Relaxed point defects in TiS2 (R-3m)

Each is one defect in a periodic cell, named by the atoms that it adds and removes. Nearby atoms may have rearranged, and its site needn't be the most stable one. Unless it was free, the lattice is the bulk crystal's, which may come from another functional.

One Ti vacancy (S32Ti15), relaxed in r2SCAN+rVV10:
47
Lattice="6.8204 -3.9377 -6.3035 0 7.8755 -6.3035 6.8204 3.9377 6.3035" pbc="T T T"
S 10.284 5.914 -7.8
S 6.868 -0.036 -7.699
S 5.128 2.961 -7.699
S 8.567 2.983 -7.671
S 6.799 5.9 -7.745
S 3.397 5.973 -7.571
Ti 6.746 1.928 -6.286
Ti 5.207 4.883 -6.254
Ti 8.615 4.984 -6.345
Ti 10.269 2.17 -6.249
Ti 1.79 4.956 -6.113
Ti 3.409 7.754 -5.975
S 6.686 -2.995 -5.296
S 12.098 7.239 -5.098
S 5.145 0.824 -4.972
S 8.613 6.967 -5.01
S 8.558 0.958 -4.92
S 6.871 3.913 -4.895
S 10.261 4.055 -4.898
S 3.512 3.85 -4.81
S 5.247 6.833 -4.803
S 1.967 6.648 -4.574
S 11.697 1.132 -1.744
S 8.365 1.062 -1.526
S 10.089 4.042 -1.508
S 3.461 3.977 -1.437
S 6.75 3.978 -1.395
S 5.162 6.916 -1.396
S 6.965 9.765 -1.425
S 4.969 0.954 -1.3
S 8.558 6.92 -1.349
S 1.114 0.826 -0.628
Ti 10.209 0.116 -0.347
Ti 11.728 2.954 -0.331
Ti 1.896 3.14 -0.1
Ti 5.36 9.042 -0.124
Ti 6.819 -0.01 -0.047
Ti 8.453 2.993 -0.047
Ti 6.785 5.955 0.046
Ti 5.147 2.923 0.07
Ti 10.156 5.966 0.051
S 10.242 1.982 1.234
S 6.838 1.958 1.412
S 8.523 4.904 1.446
S 5.126 4.956 1.407
S 3.368 2.047 1.457
S 6.773 7.928 1.45

One Ti vacancy (S32Ti15, charge -3, atomic moments summing to 0.7 μB), relaxed in r2SCAN+rVV10:
47
Lattice="6.8204 -3.9377 -6.3035 0 7.8755 -6.3035 6.8204 3.9377 6.3035" pbc="T T T"
S 6.806 0.019 -7.695
S 5.12 2.969 -7.691
S 8.524 2.964 -7.692
S 3.411 5.909 -7.725
S 6.815 5.902 -7.696
S 10.223 5.913 -7.734
Ti 8.462 -1.076 -6.271
Ti 6.786 1.948 -6.266
Ti 10.196 1.96 -6.303
Ti 5.103 4.943 -6.271
Ti 8.562 4.942 -6.282
Ti 10.388 7.872 -6.306
Ti 5.202 -1.073 -6.242
S 6.821 -1.894 -4.859
S 5.106 1.005 -4.892
S 8.532 1.001 -4.891
S 3.39 3.932 -4.919
S 6.816 3.94 -4.899
S 10.235 3.935 -4.922
S 1.737 6.838 -4.903
S 11.902 6.839 -4.911
S 5.114 6.891 -4.911
S 8.527 6.888 -4.914
S 6.823 9.765 -1.459
S 1.736 1.029 -1.41
S 5.113 0.978 -1.402
S 8.526 0.983 -1.4
S 11.899 1.036 -1.405
S 3.386 3.937 -1.4
S 6.814 3.93 -1.424
S 10.236 3.934 -1.397
S 5.107 6.866 -1.422
S 8.532 6.869 -1.424
Ti 6.788 5.918 -0.053
Ti 5.2 8.948 -0.075
Ti 3.253 -0.004 -0.007
Ti 6.822 -0.004 -0.006
Ti 5.101 2.931 -0.048
Ti 8.558 2.931 -0.04
Ti 10.194 5.907 -0.011
Ti 8.465 8.95 -0.045
S 3.409 1.963 1.405
S 6.814 1.969 1.375
S 10.222 1.962 1.414
S 5.12 4.902 1.377
S 8.523 4.905 1.377
S 6.807 7.851 1.371

One Ti vacancy (S32Ti15, charge -1, atomic moments summing to 0.6 μB), loosely relaxed in r2SCAN+rVV10:
47
Lattice="6.8204 -3.9377 -6.3035 0 7.8755 -6.3035 6.8204 3.9377 6.3035" pbc="T T T"
S 8.502 2.94 -7.753
S 3.526 5.918 -7.777
S 10.222 5.95 -7.788
S 5.113 2.915 -7.698
S 6.85 5.919 -7.699
S 6.896 -0.079 -7.582
Ti 3.483 1.916 -6.262
Ti 6.878 1.964 -6.276
Ti 5.03 4.887 -6.314
Ti 8.49 4.916 -6.345
Ti 3.626 7.87 -6.305
Ti 6.943 7.872 -6.303
Ti 10.36 7.872 -6.304
Ti 5.144 -1.05 -6.083
Ti 8.418 -0.97 -6.007
S 1.451 7.259 -5.468
S 3.345 4.007 -4.966
S 10.304 3.961 -4.99
S 11.925 6.803 -4.986
S 6.862 3.942 -4.917
S 5.119 6.848 -4.873
S 8.529 6.855 -4.911
S 5.104 1.067 -4.828
S 8.539 1.069 -4.826
S 6.814 -1.801 -4.64
S 6.815 9.675 -1.664
S 5.105 6.806 -1.477
S 8.538 6.807 -1.48
S 5.119 1.024 -1.433
S 8.529 1.016 -1.394
S 6.863 3.931 -1.401
S 11.925 1.067 -1.316
S 3.343 3.865 -1.345
S 10.307 3.913 -1.323
S 1.447 0.61 -0.83
Ti 8.421 8.844 -0.299
Ti 5.143 8.926 -0.227
Ti 5.032 2.992 0
Ti 8.491 2.962 0.03
Ti 6.878 5.903 -0.033
Ti 3.485 5.955 -0.043
S 6.896 7.95 1.27
S 6.853 1.955 1.385
S 8.5 4.933 1.448
S 5.114 4.96 1.393
S 10.221 1.923 1.475
S 3.528 1.956 1.463

One Ti vacancy (S32Ti15), relaxed in HSE06:
47
Lattice="6.8204 -3.9377 -6.3035 0 7.8755 -6.3035 6.8204 3.9377 6.3035" pbc="T T T"
S 10.28 5.917 -7.781
S 6.872 -0.044 -7.668
S 5.13 2.964 -7.69
S 8.573 2.986 -7.659
S 6.802 5.904 -7.722
S 3.402 5.972 -7.562
Ti 6.748 1.929 -6.291
Ti 5.208 4.878 -6.262
Ti 8.615 4.985 -6.34
Ti 10.278 2.183 -6.242
Ti 1.794 4.949 -6.122
Ti 3.398 7.746 -5.986
S 6.672 -3.004 -5.297
S 12.103 7.245 -5.129
S 5.134 0.835 -4.991
S 8.607 6.965 -5.018
S 8.565 0.969 -4.93
S 6.868 3.912 -4.912
S 10.262 4.05 -4.906
S 3.509 3.846 -4.828
S 5.231 6.829 -4.819
S 1.969 6.64 -4.607
S 11.672 1.149 -1.72
S 8.36 1.065 -1.504
S 10.085 4.035 -1.495
S 3.47 3.988 -1.422
S 6.745 3.977 -1.381
S 5.167 6.909 -1.382
S 6.97 9.738 -1.418
S 4.986 0.952 -1.287
S 8.561 6.91 -1.34
S 1.106 0.842 -0.62
Ti 10.205 0.122 -0.338
Ti 11.713 2.956 -0.321
Ti 1.914 3.16 -0.091
Ti 5.374 9.035 -0.136
Ti 6.816 -0.015 -0.038
Ti 8.444 2.994 -0.043
Ti 10.158 5.967 0.045
Ti 5.151 2.916 0.066
Ti 6.791 5.952 0.051
S 10.235 1.986 1.226
S 3.37 2.049 1.436
S 6.838 1.959 1.405
S 8.526 4.903 1.425
S 5.133 4.956 1.4
S 6.777 7.923 1.434

One Ti vacancy (S32Ti15, charge -1, atomic moments summing to 0.6 μB), relaxed in HSE06:
47
Lattice="6.8204 -3.9377 -6.3035 0 7.8755 -6.3035 6.8204 3.9377 6.3035" pbc="T T T"
S 3.526 5.923 -7.772
S 10.204 5.945 -7.779
S 5.117 2.916 -7.696
S 8.505 2.934 -7.729
S 6.85 5.922 -7.701
S 6.885 -0.079 -7.571
Ti 3.486 1.911 -6.278
Ti 6.877 1.97 -6.28
Ti 5.027 4.885 -6.319
Ti 8.487 4.911 -6.346
Ti 3.651 7.871 -6.306
Ti 6.945 7.873 -6.305
Ti 10.325 7.873 -6.305
Ti 5.139 -1.035 -6.075
Ti 8.42 -0.962 -6.015
S 1.485 7.263 -5.47
S 3.352 3.985 -4.981
S 10.303 3.966 -4.998
S 11.917 6.825 -5.033
S 6.855 3.934 -4.928
S 5.134 6.838 -4.881
S 8.518 6.843 -4.916
S 5.109 1.068 -4.839
S 8.538 1.072 -4.837
S 6.815 -1.787 -4.671
S 6.816 9.662 -1.636
S 5.109 6.804 -1.467
S 8.537 6.802 -1.468
S 5.133 1.035 -1.424
S 8.518 1.03 -1.39
S 6.855 3.939 -1.386
S 11.919 1.045 -1.271
S 3.35 3.887 -1.33
S 10.305 3.908 -1.314
S 1.485 0.608 -0.834
Ti 8.421 8.837 -0.293
Ti 5.139 8.909 -0.235
Ti 5.027 2.993 0.006
Ti 8.488 2.967 0.033
Ti 6.877 5.898 -0.027
Ti 3.487 5.958 -0.027
S 6.884 7.95 1.259
S 6.85 1.952 1.387
S 8.505 4.938 1.424
S 5.117 4.956 1.391
S 10.203 1.928 1.466
S 3.527 1.951 1.459

One Ti vacancy (S32Ti15, charge -2), relaxed in HSE06:
47
Lattice="6.8204 -3.9377 -6.3035 0 7.8755 -6.3035 6.8204 3.9377 6.3035" pbc="T T T"
S 3.531 5.921 -7.78
S 5.112 2.917 -7.69
S 8.492 2.944 -7.726
S 6.857 5.914 -7.69
S 10.224 5.93 -7.725
S 6.915 -0.079 -7.605
Ti 3.507 1.926 -6.251
Ti 6.887 1.949 -6.268
Ti 5.015 4.875 -6.314
Ti 8.473 4.913 -6.313
Ti 11.915 5.018 -6.349
Ti 8.382 -1.007 -5.998
S 1.515 7.266 -5.472
S 10.26 3.913 -4.96
S 3.368 3.99 -4.965
S 5.103 1.021 -4.865
S 8.528 1.057 -4.857
S 6.845 3.923 -4.917
S 5.143 6.836 -4.881
S 11.859 6.805 -4.937
S 8.511 6.861 -4.909
S 6.78 -1.792 -4.706
S 6.78 9.666 -1.604
S 8.528 6.819 -1.45
S 5.144 1.04 -1.429
S 8.511 1.014 -1.4
S 11.858 1.071 -1.371
S 6.845 3.953 -1.393
S 5.102 6.855 -1.442
S 3.367 3.886 -1.344
S 10.26 3.964 -1.348
S 1.516 0.611 -0.837
Ti 8.383 8.885 -0.312
Ti 3.506 5.951 -0.056
Ti 3.664 0 -0.003
Ti 6.948 0.001 -0.002
Ti 10.357 -0.001 -0.003
Ti 11.916 2.858 0.039
Ti 5.015 3.002 0.003
Ti 8.474 2.963 0.003
Ti 6.887 5.927 -0.04
S 6.915 7.957 1.293
S 10.224 1.946 1.414
S 6.857 1.963 1.38
S 8.492 4.932 1.417
S 5.111 4.959 1.382
S 3.53 1.956 1.469

One Ti vacancy (S32Ti15, charge -3, atomic moments summing to 0.6 μB), relaxed in HSE06:
47
Lattice="6.8204 -3.9377 -6.3035 0 7.8755 -6.3035 6.8204 3.9377 6.3035" pbc="T T T"
S 6.783 -0.003 -7.67
S 8.534 2.948 -7.689
S 5.128 2.964 -7.7
S 3.402 5.91 -7.704
S 6.804 5.907 -7.692
S 10.195 5.914 -7.747
Ti 6.799 1.959 -6.284
Ti 10.19 1.959 -6.271
Ti 5.105 4.944 -6.278
Ti 8.568 4.931 -6.3
Ti 1.67 5.012 -6.298
Ti 5.214 -1.036 -6.155
S 11.91 6.875 -5.002
S 6.828 -1.884 -4.867
S 5.11 1.032 -4.906
S 8.528 1 -4.904
S 3.398 3.912 -4.941
S 6.815 3.938 -4.923
S 10.241 3.964 -4.944
S 1.744 6.837 -4.924
S 5.114 6.884 -4.927
S 8.512 6.87 -4.927
S 6.828 9.755 -1.45
S 1.743 1.034 -1.395
S 5.115 0.986 -1.391
S 8.512 1.001 -1.39
S 6.815 3.933 -1.395
S 10.241 3.906 -1.373
S 3.398 3.959 -1.378
S 5.11 6.839 -1.411
S 8.528 6.87 -1.413
S 11.911 0.996 -1.314
Ti 5.213 8.907 -0.162
Ti 3.26 -0.001 -0.007
Ti 6.816 -0.002 -0.007
Ti 10.325 -0.003 -0.007
Ti 1.671 2.858 -0.019
Ti 5.106 2.927 -0.041
Ti 8.569 2.939 -0.016
Ti 6.799 5.91 -0.034
Ti 10.189 5.911 -0.047
S 3.402 1.962 1.387
S 6.804 1.964 1.375
S 10.195 1.957 1.431
S 5.128 4.907 1.383
S 8.534 4.922 1.372
S 6.783 7.873 1.352

One Ti vacancy (S32Ti15, charge -4), relaxed in HSE06:
47
Lattice="6.8204 -3.9377 -6.3035 0 7.8755 -6.3035 6.8204 3.9377 6.3035" pbc="T T T"
S 6.818 0.004 -7.716
S 5.129 2.96 -7.683
S 8.523 2.959 -7.685
S 3.416 5.906 -7.702
S 6.821 5.901 -7.681
S 10.227 5.909 -7.705
Ti 6.798 1.941 -6.254
Ti 10.206 1.962 -6.309
Ti 5.093 4.932 -6.272
Ti 8.57 4.931 -6.273
Ti 1.642 5.051 -6.286
Ti 10.362 7.873 -6.305
S 6.823 -1.877 -4.917
S 5.115 0.981 -4.934
S 8.535 0.981 -4.929
S 3.419 3.92 -4.922
S 6.818 3.925 -4.909
S 10.217 3.917 -4.925
S 1.788 6.856 -4.899
S 5.13 6.883 -4.922
S 8.517 6.882 -4.923
S 11.86 6.856 -4.899
S 1.787 1.021 -1.413
S 5.129 0.993 -1.391
S 8.517 0.994 -1.389
S 11.857 1.02 -1.414
S 3.419 3.957 -1.393
S 6.819 3.95 -1.406
S 10.218 3.958 -1.389
S 5.116 6.895 -1.381
S 8.536 6.896 -1.385
S 6.823 9.754 -1.397
Ti 6.801 5.935 -0.062
Ti 3.286 0.001 -0.008
Ti 6.823 -0.001 -0.006
Ti 1.635 2.829 -0.025
Ti 12.016 2.824 -0.024
Ti 5.09 2.947 -0.042
Ti 8.566 2.945 -0.04
Ti 10.207 5.911 -0.005
Ti 5.2 8.988 0.008
S 3.415 1.968 1.385
S 6.821 1.976 1.366
S 10.228 1.968 1.388
S 5.129 4.917 1.369
S 8.523 4.918 1.371
S 6.817 7.872 1.398

One interstitial Ti atom (S32Ti17, charge +4), loosely relaxed in r2SCAN+rVV10:
49
Lattice="6.8204 -3.9377 -6.3035 0 7.8755 -6.3035 6.8204 3.9377 6.3035" pbc="T T T"
Ti 8.528 4.917 -9.531
S 8.529 3.046 -7.813
S 6.891 5.881 -7.809
S 10.165 5.881 -7.809
S 6.804 -0.035 -7.692
S 5.094 2.937 -7.738
S 3.386 5.911 -7.702
Ti 3.401 1.968 -6.261
Ti 6.753 1.955 -6.315
Ti 5.086 4.875 -6.326
Ti 3.45 7.848 -6.345
Ti 8.529 4.922 -6.19
S 8.531 1.042 -4.973
S 5.167 6.854 -4.971
S 11.893 6.853 -4.969
S 5.12 0.987 -4.884
S 3.418 3.942 -4.888
S 6.806 3.93 -4.914
S 10.252 3.929 -4.918
S 8.53 6.903 -4.907
S 6.874 -2.014 -4.779
S 1.711 6.94 -4.794
S 1.71 0.989 -1.366
S 5.104 1.016 -1.392
S 8.53 1.026 -1.435
S 11.958 1.016 -1.388
S 3.435 3.902 -1.391
S 6.846 3.939 -1.403
S 10.214 3.939 -1.4
S 5.148 6.875 -1.435
S 8.531 6.887 -1.403
S 6.853 9.851 -1.398
Ti 6.851 0.052 -0.024
Ti 10.201 0.051 -0.025
Ti 1.712 2.996 -0.037
Ti 5.208 2.999 -0.032
Ti 11.853 2.999 -0.029
Ti 3.487 5.893 -0.015
Ti 6.84 5.905 0.04
Ti 5.161 8.814 -0.023
Ti 8.531 8.772 -0.026
Ti 6.781 11.784 -0.036
Ti 8.53 2.964 0.054
S 6.81 1.952 1.416
S 10.246 1.951 1.416
S 5.12 4.925 1.416
S 8.529 4.924 1.447
S 6.821 7.878 1.415
S 3.365 1.923 1.524

One interstitial Ti atom (S32Ti17, charge +2), loosely relaxed in r2SCAN+rVV10:
49
Lattice="6.8204 -3.9377 -6.3035 0 7.8755 -6.3035 6.8204 3.9377 6.3035" pbc="T T T"
Ti 8.528 4.947 -9.68
S 6.876 5.883 -7.852
S 10.178 5.883 -7.852
S 6.825 -0.02 -7.754
S 5.089 2.949 -7.796
S 8.526 3.021 -7.847
S 3.379 5.923 -7.746
Ti 6.792 1.952 -6.414
Ti 5.102 4.88 -6.385
Ti 8.525 -0.944 -6.302
Ti 3.425 1.954 -6.314
Ti 8.526 4.929 -6.27
S 8.527 1.049 -4.98
S 6.81 3.925 -4.975
S 10.243 3.924 -4.977
S 5.157 6.857 -5.013
S 8.525 6.899 -4.966
S 11.894 6.857 -5.012
S 5.128 0.99 -4.929
S 3.417 3.937 -4.942
S 6.829 -1.993 -4.824
S 1.707 6.962 -4.827
S 8.526 1.02 -1.494
S 3.407 3.918 -1.452
S 6.818 3.954 -1.451
S 5.143 6.887 -1.494
S 8.527 6.896 -1.451
S 1.707 1.011 -1.382
S 5.1 1.024 -1.442
S 11.953 1.025 -1.439
S 10.236 3.953 -1.45
S 6.855 9.861 -1.441
Ti 3.461 -0.031 -0.096
Ti 6.848 0.064 -0.068
Ti 10.205 0.064 -0.065
Ti 3.443 5.89 -0.113
Ti 8.526 8.743 -0.073
Ti 5.129 8.817 -0.083
Ti 5.164 2.996 -0.043
Ti 8.526 2.978 -0.03
Ti 11.888 2.997 -0.04
Ti 6.809 5.892 -0.011
S 6.83 1.948 1.364
S 10.223 1.949 1.365
S 5.105 4.927 1.372
S 8.526 4.909 1.384
S 6.816 7.874 1.361
S 3.405 1.946 1.477
Ti 6.772 3.907 6.21

One interstitial Ti atom (S32Ti17, charge +4), loosely relaxed in HSE06:
49
Lattice="6.8204 -3.9377 -6.3035 0 7.8755 -6.3035 6.8204 3.9377 6.3035" pbc="T T T"
Ti 8.529 4.915 -9.55
S 8.529 3.055 -7.819
S 6.903 5.875 -7.819
S 10.154 5.876 -7.821
S 6.802 -0.045 -7.665
S 5.083 2.935 -7.729
S 3.372 5.918 -7.678
Ti 8.531 -0.941 -6.316
Ti 3.4 1.967 -6.26
Ti 6.748 1.955 -6.33
Ti 5.083 4.876 -6.339
Ti 3.45 7.848 -6.327
Ti 13.603 7.846 -6.323
Ti 8.531 4.921 -6.21
S 8.53 1.056 -4.994
S 5.177 6.846 -4.99
S 11.882 6.845 -4.988
S 5.118 0.991 -4.899
S 3.423 3.937 -4.904
S 6.805 3.929 -4.944
S 10.253 3.928 -4.946
S 8.53 6.902 -4.935
S 6.887 -2.025 -4.762
S 1.711 6.953 -4.773
S 5.094 1.025 -1.365
S 8.53 1.035 -1.423
S 11.967 1.026 -1.362
S 3.436 3.892 -1.364
S 6.844 3.941 -1.391
S 10.216 3.941 -1.389
S 5.156 6.874 -1.426
S 8.531 6.892 -1.388
S 6.866 9.856 -1.374
S 1.71 0.99 -1.334
Ti 6.852 0.052 -0.036
Ti 10.201 0.051 -0.037
Ti 5.223 3.007 -0.026
Ti 11.838 3.007 -0.022
Ti 3.49 5.893 -0.029
Ti 6.839 5.905 0.041
Ti 5.161 8.814 -0.036
Ti 8.532 8.76 -0.018
Ti 8.53 2.968 0.054
S 6.818 1.946 1.4
S 10.239 1.946 1.4
S 5.122 4.928 1.402
S 8.53 4.923 1.435
S 6.816 7.873 1.399
S 3.352 1.913 1.541

One interstitial Ti atom (S32Ti17, charge +3, atomic moments summing to 0.9 μB), relaxed in HSE06:
49
Lattice="6.8204 -3.9377 -6.3035 0 7.8755 -6.3035 6.8204 3.9377 6.3035" pbc="T T T"
Ti 8.531 4.89 -9.51
S 8.529 3.007 -7.757
S 6.879 5.888 -7.764
S 10.179 5.889 -7.764
S 6.804 -0.019 -7.685
S 5.098 2.942 -7.726
S 3.394 5.911 -7.692
Ti 3.414 1.967 -6.269
Ti 6.767 1.956 -6.323
Ti 5.095 4.886 -6.324
Ti 8.531 4.924 -6.182
S 8.531 1.028 -4.969
S 5.154 6.861 -4.975
S 11.905 6.86 -4.973
S 5.12 0.986 -4.897
S 3.414 3.936 -4.905
S 6.804 3.929 -4.918
S 10.255 3.928 -4.919
S 8.53 6.907 -4.912
S 6.865 -1.995 -4.839
S 1.71 6.921 -4.845
S 1.709 0.991 -1.373
S 5.111 1.017 -1.385
S 8.53 1.015 -1.421
S 11.949 1.018 -1.383
S 3.433 3.918 -1.383
S 6.835 3.941 -1.384
S 10.226 3.941 -1.382
S 5.141 6.881 -1.423
S 8.531 6.889 -1.388
S 6.844 9.849 -1.388
Ti 3.441 -0.019 -0.046
Ti 6.844 0.047 -0.022
Ti 10.211 0.047 -0.021
Ti 1.71 2.985 -0.022
Ti 5.185 2.988 -0.016
Ti 8.531 2.96 0.036
Ti 11.876 2.988 -0.012
Ti 3.471 5.894 -0.022
Ti 6.824 5.905 0.032
Ti 5.148 8.824 -0.02
Ti 8.531 8.777 -0.025
S 6.819 1.954 1.402
S 10.238 1.954 1.404
S 5.119 4.923 1.404
S 8.529 4.918 1.416
S 6.824 7.873 1.398
S 3.375 1.943 1.463
Ti 6.792 3.917 6.26

One interstitial Ti atom (S32Ti17, charge +2), relaxed in HSE06:
49
Lattice="6.8204 -3.9377 -6.3035 0 7.8755 -6.3035 6.8204 3.9377 6.3035" pbc="T T T"
Ti 8.528 4.975 -9.714
S 8.526 3.031 -7.861
S 6.879 5.886 -7.862
S 10.174 5.886 -7.862
S 5.085 2.944 -7.783
S 6.845 -0.022 -7.734
S 3.372 5.926 -7.718
Ti 6.802 1.94 -6.433
Ti 5.105 4.878 -6.394
Ti 8.526 4.931 -6.299
Ti 8.526 -0.969 -6.226
S 8.527 1.069 -4.981
S 3.424 3.933 -4.962
S 6.815 3.928 -5.008
S 10.238 3.928 -5.008
S 11.88 6.85 -5.028
S 5.172 6.85 -5.029
S 8.525 6.897 -4.998
S 5.14 1.001 -4.942
S 6.808 -2.001 -4.816
S 1.707 6.974 -4.822
S 8.526 1.028 -1.488
S 5.147 6.882 -1.481
S 5.088 1.032 -1.421
S 11.965 1.033 -1.42
S 3.388 3.915 -1.431
S 6.802 3.949 -1.433
S 10.251 3.949 -1.432
S 8.526 6.891 -1.435
S 6.861 9.865 -1.414
S 1.706 1.017 -1.343
Ti 3.457 -0.026 -0.071
Ti 6.846 0.069 -0.079
Ti 10.207 0.069 -0.078
Ti 3.432 5.878 -0.131
Ti 8.526 8.729 -0.07
Ti 5.126 8.816 -0.092
Ti 5.127 2.995 -0.027
Ti 8.526 2.977 -0.034
Ti 11.925 2.995 -0.026
Ti 6.801 5.878 -0.015
Ti 10.253 5.878 -0.014
S 6.834 1.948 1.343
S 10.219 1.948 1.344
S 6.809 7.87 1.341
S 5.093 4.939 1.361
S 8.526 4.912 1.368
S 3.426 1.937 1.486
Ti 6.776 3.912 6.235
